Relaxed crystal structures

HgTe (P63mc), relaxed in r2SCAN:
{"group": "P6_3mc", "cell": {"a": 4.641, "c": 7.621}, "sites": [["Hg", "2b", "1/3", "2/3", 0], ["Te", "2b", "1/3", "2/3", 0.3745]]}

KHg4As3 (R-3m), relaxed in r2SCAN:
{"group": "R-3m", "cell": {"a": 4.511, "c": 37.577}, "sites": [["As", "3a", 0, 0, 0], ["K", "3b", 0, 0, 0.5], ["Hg", "6c", 0, 0, 0.0993], ["Hg", "6c", 0, 0, 0.3013], ["As", "6c", 0, 0, 0.2288]]}

HgTe (Pa-3), relaxed in PBE:
{"group": "Pa-3", "cell": {"a": 8.113}, "sites": [["Hg", "8c", 0.6631, 0.6631, 0.6631], ["Te", "8c", 0.1337, 0.1337, 0.1337]]}

Hg5Te3 (P3m1), relaxed in r2SCAN:
{"group": "P3m1", "cell": {"a": 4.748, "c": 14.154}, "sites": [["Hg", "1a", 0, 0, 0], ["Te", "1b", "1/3", "2/3", 0.0669], ["Hg", "1b", "1/3", "2/3", 0.2708], ["Te", "1c", "2/3", "1/3", 0.3302], ["Hg", "1c", "2/3", "1/3", 0.5323], ["Te", "1a", 0, 0, 0.5982], ["Hg", "1a", 0, 0, 0.7972], ["Hg", "1c", "2/3", "1/3", 0.8615]]}

Hg11Te9 (P3m1), relaxed in r2SCAN:
{"group": "P3m1", "cell": {"a": 4.678, "c": 37.015}, "sites": [["Hg", "1a", 0, 0, 0], ["Te", "1b", "1/3", "2/3", 0.0276], ["Hg", "1b", "1/3", "2/3", 0.1053], ["Te", "1c", "2/3", "1/3", 0.1297], ["Hg", "1c", "2/3", "1/3", 0.2071], ["Te", "1a", 0, 0, 0.2319], ["Hg", "1a", 0, 0, 0.3091], ["Te", "1b", "1/3", "2/3", 0.3339], ["Hg", "1b", "1/3", "2/3", 0.411], ["Te", "1c", "2/3", "1/3", 0.436], ["Hg", "1c", "2/3", "1/3", 0.513], ["Te", "1a", 0, 0, 0.5381], ["Hg", "1a", 0, 0, 0.6149], ["Te", "1b", "1/3", "2/3", 0.6402], ["Hg", "1b", "1/3", "2/3", 0.717], ["Te", "1c", "2/3", "1/3", 0.7425], ["Hg", "1c", "2/3", "1/3", 0.8192], ["Te", "1a", 0, 0, 0.8463], ["Hg", "1a", 0, 0, 0.9221], ["Hg", "1c", "2/3", "1/3", 0.9491]]}

Hg10Te9 (P3m1), relaxed in r2SCAN:
{"group": "P3m1", "cell": {"a": 4.644, "c": 37.002}, "sites": [["Hg", "1a", 0, 0, 0], ["Te", "1b", "1/3", "2/3", 0.0265], ["Hg", "1b", "1/3", "2/3", 0.1033], ["Te", "1c", "2/3", "1/3", 0.1291], ["Hg", "1c", "2/3", "1/3", 0.2059], ["Te", "1a", 0, 0, 0.2317], ["Hg", "1a", 0, 0, 0.3085], ["Te", "1b", "1/3", "2/3", 0.3343], ["Hg", "1b", "1/3", "2/3", 0.4111], ["Te", "1c", "2/3", "1/3", 0.4369], ["Hg", "1c", "2/3", "1/3", 0.5137], ["Te", "1a", 0, 0, 0.5395], ["Hg", "1a", 0, 0, 0.6163], ["Te", "1b", "1/3", "2/3", 0.6421], ["Hg", "1b", "1/3", "2/3", 0.7189], ["Te", "1c", "2/3", "1/3", 0.7447], ["Hg", "1c", "2/3", "1/3", 0.8213], ["Te", "1a", 0, 0, 0.8477], ["Hg", "1a", 0, 0, 0.9263]]}

Hg10Te9 (R3m), relaxed in r2SCAN:
{"group": "R3m", "cell": {"a": 4.617, "c": 109.479}, "sites": [["Hg", "3a", 0, 0, 0], ["Hg", "3a", 0, 0, 0.7036], ["Hg", "3a", 0, 0, 0.4051], ["Hg", "3a", 0, 0, 0.1067], ["Hg", "3a", 0, 0, 0.8082], ["Hg", "3a", 0, 0, 0.5097], ["Hg", "3a", 0, 0, 0.2112], ["Hg", "3a", 0, 0, 0.9128], ["Hg", "3a", 0, 0, 0.6144], ["Hg", "3a", 0, 0, 0.3175], ["Te", "3a", 0, 0, 0.6777], ["Te", "3a", 0, 0, 0.3792], ["Te", "3a", 0, 0, 0.0807], ["Te", "3a", 0, 0, 0.7822], ["Te", "3a", 0, 0, 0.4837], ["Te", "3a", 0, 0, 0.1852], ["Te", "3a", 0, 0, 0.8867], ["Te", "3a", 0, 0, 0.5882], ["Te", "3a", 0, 0, 0.2898]]}

Hg9Cd (R32), relaxed in r2SCAN:
{"group": "R32", "cell": {"a": 11.605, "c": 13.974}, "sites": [["Cd", "6c", 0, 0, 0.3364], ["Hg", "18f", 0.1343, 0.7461, 0.9381], ["Hg", "18f", 0.8675, 0.8123, 0.8894], ["Hg", "9d", 0.4139, 0, 0], ["Hg", "9e", 0.8174, 0, 0.5]]}

Hg (P63/mmc), relaxed in PBE:
{"group": "P6_3/mmc", "cell": {"a": 3.594, "c": 5.594}, "sites": [["Hg", "2c", "1/3", "2/3", 0.25]]}

Hg (Pm-3n), relaxed in PBE:
{"group": "Pm-3n", "cell": {"a": 6.325}, "sites": [["Hg", "2a", 0, 0, 0], ["Hg", "6c", 0.25, 0, 0.5]]}

Hg (Fd-3m), relaxed in PBE:
{"group": "Fd-3m", "origin": 2, "cell": {"a": 9.289}, "sites": [["Hg", "8a", 0.125, 0.125, 0.125], ["Hg", "16d", 0.5, 0.5, 0.5]]}

Hg (I4/mcm), relaxed in PBE:
{"group": "I4/mcm", "cell": {"a": 7.867, "c": 6.284}, "sites": [["Hg", "4a", 0, 0, 0.25], ["Hg", "8h", 0.145, 0.645, 0]]}

Hg (I4/mcm), relaxed in r2SCAN:
{"group": "I4/mcm", "cell": {"a": 7.57, "c": 6.088}, "sites": [["Hg", "4a", 0, 0, 0.25], ["Hg", "8h", 0.1447, 0.6447, 0]]}
